Relaxed structures: Hf5TaRu6

One point defect at a time was put into Hf5TaRu6: Hf-on-Ru antisite (next to 6 Hf, 6 Ru and 2 Ta); Ta-on-Hf antisite (site 1 of 3). The perfect cell has 24 atoms. Its lattice was held, and the atoms relaxed.

A neutral Hf-on-Ru antisite (next to 6 Hf, 6 Ru and 2 Ta) in Hf5TaRu6 (Immm), 24-atom cell, relaxed in r2SCAN:
24
Lattice="4.5498 6.4289 0 4.5498 -6.4289 0 -2.2749 -3.2145 -6.8225" pbc="T T T"
Hf 4.543 -6.421 -4.559
Ru 2.289 -4.833 -4.558
Ru 2.276 -1.59 -4.572
Ru 6.824 -1.593 -4.569
Ru 2.26 1.599 -4.561
Hf -0.01 -3.179 -4.503
Hf 4.556 -3.221 -4.538
Hf 4.56 -0.032 -4.518
Ru 4.549 -4.807 -2.254
Hf 2.285 -3.246 -2.304
Hf 6.818 -3.206 -2.263
Ru -0.015 -1.615 -2.262
Ru 4.564 -1.618 -2.264
Hf 2.265 0.035 -2.319
Hf 6.831 -0.007 -2.285
Ru 4.551 1.624 -2.25
Ta 4.586 -3.233 0
Hf 2.276 -1.656 0
Ru 6.826 -1.633 0
Hf 4.594 0.018 0
Hf 9.054 0.023 0
Ru 2.277 1.632 0
Ru 6.821 1.613 0
Ta 4.517 3.2 0

A neutral Hf-on-Ru antisite (next to 6 Hf, 6 Ru and 2 Ta) in Hf5TaRu6 (Immm), 24-atom cell, relaxed in PBEsol:
24
Lattice="4.5195 6.3902 0 4.5195 -6.3902 0 -2.2598 -3.1951 -6.7802" pbc="T T T"
Hf 4.512 -6.382 -4.53
Ru 2.273 -4.803 -4.528
Hf -0.01 -3.161 -4.477
Hf 4.526 -3.202 -4.511
Ru 2.26 -1.581 -4.543
Ru 6.779 -1.584 -4.54
Hf 4.529 -0.032 -4.491
Ru 2.246 1.589 -4.53
Hf 2.269 -3.227 -2.289
Ru 4.533 -1.608 -2.252
Hf 2.25 0.034 -2.303
Hf 6.786 -0.007 -2.27
Ru 4.519 -4.779 -2.24
Hf 6.772 -3.187 -2.25
Ru -0.014 -1.606 -2.25
Ru 4.52 1.614 -2.237
Ta 4.554 -3.213 0
Hf 2.261 -1.641 0
Ru 6.781 -1.622 0
Hf 4.562 0.018 0
Hf 8.995 0.022 0
Ru 2.263 1.624 0
Ru 6.775 1.603 0
Ta 4.487 3.181 0

A neutral Ta-on-Hf antisite (site 1 of 3) in Hf5TaRu6 (Immm), 24-atom cell, relaxed in r2SCAN:
{"group": "C2/m", "cell": {"a": 7.876, "b": 13.645, "c": 7.876, "beta": 109.43}, "sites": [["Hf", "2d", 0, 0.5, 0.5], ["Hf", "4g", 0, 0.3344, 0], ["Hf", "4h", 0, 0.1661, 0.5], ["Hf", "8j", 0.2494, 0.1664, 0.2494], ["Ru", "4i", 0.1214, 0, 0.3738], ["Ru", "4i", 0.1266, 0.5, 0.8785], ["Ru", "8j", 0.1247, 0.1632, 0.8754], ["Ru", "8j", 0.1264, 0.3357, 0.3734], ["Ta", "2a", 0, 0, 0], ["Ta", "4i", 0.2485, 0, 0.7512]]}

A neutral Ta-on-Hf antisite (site 1 of 3) in Hf5TaRu6 (Immm), 24-atom cell, relaxed in PBEsol:
{"group": "C2/m", "cell": {"a": 7.827, "b": 13.56, "c": 7.827, "beta": 109.46}, "sites": [["Hf", "2d", 0, 0.5, 0.5], ["Hf", "4g", 0, 0.3342, 0], ["Hf", "4h", 0, 0.1662, 0.5], ["Hf", "8j", 0.2495, 0.1664, 0.2495], ["Ru", "4i", 0.1214, 0, 0.3738], ["Ru", "4i", 0.1265, 0.5, 0.8784], ["Ru", "8j", 0.1247, 0.1633, 0.8754], ["Ru", "8j", 0.1264, 0.3356, 0.3734], ["Ta", "2a", 0, 0, 0], ["Ta", "4i", 0.2486, 0, 0.7511]]}
